Relaxed structures: P-4m2 AlInAs2(100) [zincblende (110)] on I4/mmm SrO2(001)

3 cells of AlInAs2(100) on 6 of SrO2(001), with [011] along [100]; the film is strained by +4.2% and −2.0% in the plane and −0.4% along its normal. The learned potential PET-MAD placed the film on the substrate, for up to three pairs of terminations. DFT then relaxed up to 6 Å on each side of the interface, with the rest of the substrate held and the rest of the film rigid, and the same atoms of each slab alone.

The interface (18 Al, 36 As, 18 In, 72 O and 36 Sr atoms), relaxed in r2SCAN+rVV10:
180
Lattice="7.0633 0 0 0 10.595 0 0 0 57.6" pbc="T T F"
O 3.528 3.525 7.093
O 7.059 3.525 7.093
O 3.528 7.056 7.093
O 7.059 7.056 7.093
O 3.528 10.588 7.093
O 7.059 10.588 7.093
Sr 1.762 1.759 7.891
Sr 5.294 1.759 7.891
Sr 1.762 5.291 7.891
Sr 5.294 5.291 7.891
Sr 1.762 8.822 7.891
Sr 5.294 8.822 7.891
O 3.528 3.525 8.601
O 7.06 3.525 8.601
O 3.528 7.057 8.601
O 7.06 7.057 8.601
O 3.528 10.588 8.601
O 7.06 10.588 8.601
O 1.756 1.771 10.445
O 5.288 1.771 10.445
O 1.756 5.303 10.445
O 5.288 5.303 10.445
O 1.756 8.835 10.445
O 5.288 8.835 10.445
Sr 3.527 0 11.195
Sr 7.059 0 11.195
Sr 3.527 3.532 11.195
Sr 7.059 3.532 11.195
Sr 3.527 7.064 11.195
Sr 7.059 7.064 11.195
O 1.766 1.766 11.936
O 5.298 1.766 11.936
O 1.766 5.298 11.936
O 5.298 5.298 11.936
O 1.766 8.829 11.936
O 5.298 8.829 11.936
O 0 0 13.758
O 3.532 0 13.758
O 0 3.532 13.758
O 3.532 3.532 13.758
O 0 7.063 13.758
O 3.532 7.063 13.758
Sr 1.766 1.766 14.507
Sr 5.298 1.766 14.507
Sr 1.766 5.298 14.507
Sr 5.298 5.298 14.507
Sr 1.766 8.829 14.507
Sr 5.298 8.829 14.507
O 0 0 15.256
O 3.532 0 15.256
O 0 3.532 15.256
O 3.532 3.532 15.256
O 0 7.063 15.256
O 3.532 7.063 15.256
O 1.766 1.766 17.078
O 5.298 1.766 17.078
O 1.766 5.298 17.078
O 5.298 5.298 17.078
O 1.766 8.829 17.078
O 5.298 8.829 17.078
Sr 0 0 17.827
Sr 3.532 0 17.827
Sr 0 3.532 17.827
Sr 3.532 3.532 17.827
Sr 0 7.063 17.827
Sr 3.532 7.063 17.827
O 1.766 1.766 18.576
O 5.298 1.766 18.576
O 1.766 5.298 18.576
O 5.298 5.298 18.576
O 1.766 8.829 18.576
O 5.298 8.829 18.576
O 0 0 20.398
O 3.532 0 20.398
O 0 3.532 20.398
O 3.532 3.532 20.398
O 0 7.063 20.398
O 3.532 7.063 20.398
Sr 1.774 5.318 20.973
Sr 1.766 1.754 21.074
Sr 5.299 5.308 21.129
Sr 5.297 1.769 21.297
Sr 1.75 8.815 21.316
Sr 5.303 8.821 21.289
O 0.028 0.067 21.875
O 3.497 0.059 21.862
O 0.077 3.597 21.873
O 3.448 3.57 21.88
O 0.048 6.95 21.892
O 3.489 6.965 21.884
O 5.178 5.359 23.634
O 5.289 8.921 23.748
O 1.755 1.75 23.758
O 1.754 8.888 23.783
O 5.317 1.777 23.891
Sr 3.518 10.572 24.228
Sr 7.052 3.42 24.278
Sr 3.62 3.435 24.353
Sr 7.019 10.565 24.38
Sr 3.517 7.199 24.488
Sr 6.919 7.219 24.603
O 1.774 5.22 24.769
O 5.452 5.116 25.041
O 1.764 1.788 25.252
O 2.7 5.115 25.935
O 5.156 7.818 26.262
O 1.54 8.017 26.275
O 6.21 0.683 26.961
As 4.416 0.408 27.314
As 6.861 4.166 27.446
Al 2.036 5.107 27.602
Al 4.635 8.473 27.711
As 2.22 7.614 27.811
Al 0.034 1.834 27.901
In 3.65 1.613 29.589
As 3.332 4.271 29.6
In 5.816 5.118 29.642
As 1.12 0.809 29.801
As 5.679 7.772 29.806
In 1.011 8.781 29.799
Al 2.29 5.095 31.72
As 4.764 0.605 31.761
Al 7.007 1.645 31.804
As 0.004 4.148 31.752
As 2.36 7.643 31.761
Al 4.607 8.666 31.802
As 1.011 0.766 33.829
In 3.478 1.624 33.831
As 3.366 4.298 33.829
In 5.832 5.156 33.831
As 5.72 7.829 33.829
In 1.124 8.687 33.831
As 4.741 0.597 35.892
Al 6.996 1.601 35.891
As 0.033 4.128 35.892
Al 2.287 5.133 35.891
As 2.387 7.66 35.892
Al 4.641 8.665 35.891
As 1.011 0.766 37.953
In 3.478 1.624 37.955
As 3.366 4.298 37.953
In 5.832 5.156 37.955
As 5.72 7.829 37.953
In 1.124 8.687 37.955
As 4.741 0.597 40.016
Al 6.996 1.601 40.015
As 0.033 4.128 40.016
Al 2.287 5.133 40.015
As 2.387 7.66 40.016
Al 4.641 8.665 40.015
As 1.011 0.766 42.077
In 3.478 1.624 42.079
As 3.366 4.298 42.077
In 5.832 5.156 42.079
As 5.72 7.829 42.077
In 1.124 8.687 42.079
As 4.741 0.597 44.14
Al 6.996 1.601 44.139
As 0.033 4.128 44.14
Al 2.287 5.133 44.139
As 2.387 7.66 44.14
Al 4.641 8.665 44.139
As 0.996 0.785 46.212
In 3.475 1.642 46.177
As 3.35 4.316 46.212
In 5.829 5.174 46.177
As 5.705 7.848 46.212
In 1.12 8.705 46.177
As 4.73 0.587 48.268
Al 6.983 1.587 48.322
As 0.021 4.118 48.268
Al 2.274 5.119 48.322
As 2.376 7.65 48.268
Al 4.628 8.651 48.322
In 3.13 1.894 49.845
In 5.485 5.426 49.845
In 0.776 8.957 49.845
As 0.838 0.882 50.49
As 3.192 4.414 50.49
As 5.546 7.945 50.49

The strained slab of P-4m2 AlInAs2(100) [zincblende (110)] alone (18 Al, 36 As and 18 In atoms), relaxed in r2SCAN+rVV10:
72
Lattice="7.0633 0 0 0 10.595 0 0 0 38.4" pbc="T T F"
As 4.601 0.676 7.623
As 6.955 4.207 7.623
As 2.247 7.739 7.623
Al 6.647 1.839 8.367
Al 1.938 5.37 8.366
Al 4.292 8.902 8.367
In 3.487 1.617 9.847
In 5.842 5.149 9.847
In 1.133 8.68 9.847
As 1.017 0.754 10.016
As 3.372 4.286 10.016
As 5.726 7.817 10.016
As 4.699 0.627 12
As 7.054 4.159 12
As 2.345 7.69 12
Al 6.974 1.619 12.06
Al 2.265 5.15 12.06
Al 4.619 8.682 12.06
As 0.998 0.776 14.097
In 3.465 1.634 14.099
As 3.352 4.308 14.097
In 5.819 5.166 14.099
As 5.707 7.84 14.097
In 1.11 8.697 14.099
As 4.728 0.607 16.16
Al 6.982 1.611 16.159
As 0.019 4.138 16.16
Al 2.273 5.143 16.159
As 2.374 7.67 16.16
Al 4.628 8.675 16.159
As 0.998 0.776 18.221
In 3.465 1.634 18.223
As 3.352 4.308 18.221
In 5.819 5.166 18.223
As 5.707 7.84 18.221
In 1.11 8.697 18.223
As 4.728 0.607 20.284
Al 6.982 1.611 20.283
As 0.019 4.138 20.284
Al 2.273 5.143 20.283
As 2.374 7.67 20.284
Al 4.628 8.675 20.283
As 0.998 0.776 22.345
In 3.465 1.634 22.347
As 3.352 4.308 22.345
In 5.819 5.166 22.347
As 5.707 7.84 22.345
In 1.11 8.697 22.347
As 4.728 0.607 24.408
Al 6.982 1.611 24.407
As 0.019 4.138 24.408
Al 2.273 5.143 24.407
As 2.374 7.67 24.408
Al 4.628 8.675 24.407
In 3.462 1.652 26.445
In 5.816 5.184 26.445
In 1.107 8.715 26.445
As 0.982 0.795 26.48
As 3.337 4.326 26.48
As 5.691 7.858 26.48
As 4.717 0.597 28.536
As 0.008 4.128 28.536
As 2.363 7.66 28.536
Al 6.969 1.598 28.59
Al 2.26 5.129 28.59
Al 4.615 8.661 28.59
In 3.117 1.904 30.113
In 5.471 5.436 30.113
In 0.763 8.967 30.113
As 0.824 0.892 30.758
As 3.179 4.424 30.758
As 5.533 7.955 30.758

The interface (18 Al, 36 As, 18 In, 72 O and 36 Sr atoms), relaxed in r2SCAN+rVV10:
180
Lattice="7.0633 0 0 0 10.595 0 0 0 57.6" pbc="T T F"
O 3.528 3.525 6.906
O 7.059 3.525 6.906
O 3.528 7.056 6.906
O 7.059 7.056 6.906
O 3.528 10.588 6.906
O 7.059 10.588 6.906
Sr 1.762 1.759 7.704
Sr 5.294 1.759 7.704
Sr 1.762 5.291 7.704
Sr 5.294 5.291 7.704
Sr 1.762 8.822 7.704
Sr 5.294 8.822 7.704
O 3.528 3.525 8.414
O 7.06 3.525 8.414
O 3.528 7.057 8.414
O 7.06 7.057 8.414
O 3.528 10.588 8.414
O 7.06 10.588 8.414
O 1.756 1.771 10.258
O 5.288 1.771 10.258
O 1.756 5.303 10.258
O 5.288 5.303 10.258
O 1.756 8.835 10.258
O 5.288 8.835 10.258
Sr 3.527 0 11.009
Sr 7.059 0 11.009
Sr 3.527 3.532 11.009
Sr 7.059 3.532 11.009
Sr 3.527 7.064 11.009
Sr 7.059 7.064 11.009
O 1.766 1.766 11.749
O 5.298 1.766 11.749
O 1.766 5.298 11.749
O 5.298 5.298 11.749
O 1.766 8.829 11.749
O 5.298 8.829 11.749
O 0 0 13.571
O 3.532 0 13.571
O 0 3.532 13.571
O 3.532 3.532 13.571
O 0 7.063 13.571
O 3.532 7.063 13.571
Sr 1.766 1.766 14.32
Sr 5.298 1.766 14.32
Sr 1.766 5.298 14.32
Sr 5.298 5.298 14.32
Sr 1.766 8.829 14.32
Sr 5.298 8.829 14.32
O 0 0 15.069
O 3.532 0 15.069
O 0 3.532 15.069
O 3.532 3.532 15.069
O 0 7.063 15.069
O 3.532 7.063 15.069
O 1.766 1.766 16.891
O 5.298 1.766 16.891
O 1.766 5.298 16.891
O 5.298 5.298 16.891
O 1.766 8.829 16.891
O 5.298 8.829 16.891
Sr 0 0 17.64
Sr 3.532 0 17.64
Sr 0 3.532 17.64
Sr 3.532 3.532 17.64
Sr 0 7.063 17.64
Sr 3.532 7.063 17.64
O 1.766 1.766 18.389
O 5.298 1.766 18.389
O 1.766 5.298 18.389
O 5.298 5.298 18.389
O 1.766 8.829 18.389
O 5.298 8.829 18.389
O 0 0 20.211
O 3.532 0 20.211
O 0 3.532 20.211
O 3.532 3.532 20.211
O 0 7.063 20.211
O 3.532 7.063 20.211
Sr 1.763 1.765 20.958
Sr 5.301 1.764 20.972
Sr 1.771 5.296 20.969
Sr 5.291 5.294 20.961
Sr 1.765 8.824 20.968
Sr 5.298 8.829 20.959
O 3.536 3.528 21.699
O 7.059 3.533 21.699
O 3.54 7.06 21.702
O 7.053 7.053 21.694
O 0.011 10.593 21.7
O 3.52 10.591 21.694
O 1.781 1.741 23.524
O 5.288 1.772 23.538
O 1.757 5.323 23.495
O 5.305 8.842 23.477
O 5.297 5.222 23.597
O 1.765 8.795 23.582
Sr 7.049 7.052 24.187
Sr 3.546 10.576 24.181
Sr 0.019 3.511 24.253
Sr 3.51 3.523 24.26
Sr 3.532 7.06 24.326
Sr 7.054 10.594 24.294
O 1.783 1.735 25.025
O 5.277 1.78 25.04
O 1.747 5.306 24.997
O 5.303 8.822 24.976
O 5.317 5.309 25.102
O 1.753 8.828 25.087
As 0.146 0.145 27.592
As 2.503 3.676 27.564
As 4.86 7.216 27.567
In 4.849 4.667 28.029
In 2.469 1.145 28.097
In 0.137 8.203 28.089
Al 6.286 0.864 29.732
As 6.395 3.397 29.709
Al 1.605 4.387 29.724
As 1.687 6.92 29.733
Al 3.956 7.913 29.734
As 4.029 10.45 29.733
As 0.29 0.043 31.818
In 2.769 0.902 31.821
As 2.652 3.572 31.821
In 5.134 4.428 31.808
As 5.006 7.099 31.826
In 0.419 7.966 31.82
Al 6.281 0.874 33.878
As 6.381 3.401 33.879
Al 1.572 4.405 33.878
As 1.672 6.933 33.879
Al 3.926 7.937 33.878
As 4.026 10.464 33.879
As 0.296 0.038 35.94
In 2.763 0.896 35.942
As 2.651 3.57 35.94
In 5.117 4.428 35.942
As 5.005 7.102 35.94
In 0.409 7.96 35.942
Al 6.281 0.874 38.002
As 6.381 3.401 38.003
Al 1.572 4.405 38.002
As 1.672 6.933 38.003
Al 3.926 7.937 38.002
As 4.026 10.464 38.003
As 0.296 0.038 40.064
In 2.763 0.896 40.066
As 2.651 3.57 40.064
In 5.117 4.428 40.066
As 5.005 7.102 40.064
In 0.409 7.96 40.066
Al 6.281 0.874 42.126
As 6.381 3.401 42.127
Al 1.572 4.405 42.126
As 1.672 6.933 42.127
Al 3.926 7.937 42.126
As 4.026 10.464 42.127
As 0.296 0.038 44.188
In 2.763 0.896 44.19
As 2.651 3.57 44.188
In 5.117 4.428 44.19
As 5.005 7.102 44.188
In 0.409 7.96 44.19
Al 6.268 0.884 46.225
Al 1.559 4.415 46.225
Al 3.913 7.947 46.225
As 6.359 3.418 46.279
As 1.65 6.95 46.279
As 4.004 10.482 46.279
As 0.316 0.017 48.261
As 2.67 3.548 48.261
As 5.025 7.08 48.261
In 2.783 0.878 48.429
In 5.138 4.41 48.429
In 0.429 7.941 48.429
Al 5.951 1.088 49.913
Al 1.242 4.619 49.913
Al 3.596 8.151 49.913
As 6.258 3.457 50.645
As 1.549 6.988 50.645
As 3.903 10.52 50.645

The strained slab of P-4m2 AlInAs2(100) [zincblende (110)] alone (18 Al, 36 As and 18 In atoms), relaxed in r2SCAN+rVV10:
72
Lattice="7.0633 0 0 0 10.595 0 0 0 38.4" pbc="T T F"
As 0.14 0.132 7.642
As 2.494 3.663 7.642
As 4.849 7.195 7.642
In 2.436 1.139 8.269
In 4.79 4.671 8.269
In 0.082 8.203 8.269
Al 6.294 0.836 9.812
Al 1.585 4.367 9.812
Al 3.94 7.899 9.812
As 6.383 3.373 9.857
As 1.674 6.904 9.857
As 4.029 10.436 9.857
As 0.29 0.031 11.923
In 2.772 0.89 11.944
As 2.644 3.562 11.923
In 5.126 4.421 11.945
As 4.999 7.094 11.923
In 0.417 7.953 11.945
Al 6.288 0.856 13.992
As 6.388 3.383 13.993
Al 1.579 4.387 13.992
As 1.68 6.915 13.993
Al 3.934 7.919 13.992
As 4.034 10.446 13.993
As 0.304 0.021 16.054
In 2.771 0.878 16.056
As 2.658 3.552 16.054
In 5.125 4.41 16.056
As 5.013 7.084 16.054
In 0.416 7.942 16.056
Al 6.288 0.856 18.116
As 6.388 3.383 18.117
Al 1.579 4.387 18.116
As 1.68 6.915 18.117
Al 3.934 7.919 18.116
As 4.034 10.446 18.117
As 0.304 0.021 20.178
In 2.771 0.878 20.18
As 2.658 3.552 20.178
In 5.125 4.41 20.18
As 5.013 7.084 20.178
In 0.416 7.942 20.18
Al 6.288 0.856 22.24
As 6.388 3.383 22.241
Al 1.579 4.387 22.24
As 1.68 6.915 22.241
Al 3.934 7.919 22.24
As 4.034 10.446 22.241
As 0.304 0.021 24.302
In 2.771 0.878 24.304
As 2.658 3.552 24.302
In 5.125 4.41 24.304
As 5.013 7.084 24.302
In 0.416 7.942 24.304
Al 6.275 0.866 26.339
Al 1.566 4.398 26.339
Al 3.921 7.929 26.339
As 6.366 3.4 26.393
As 1.658 6.932 26.393
As 4.012 10.464 26.393
As 2.678 3.53 28.375
As 5.033 7.062 28.375
As 0.324 10.594 28.375
In 2.791 0.86 28.544
In 5.145 4.392 28.544
In 0.437 7.923 28.544
Al 5.958 1.07 30.027
Al 1.25 4.601 30.027
Al 3.604 8.133 30.027
As 6.265 3.439 30.759
As 1.556 6.97 30.759
As 3.911 10.502 30.759
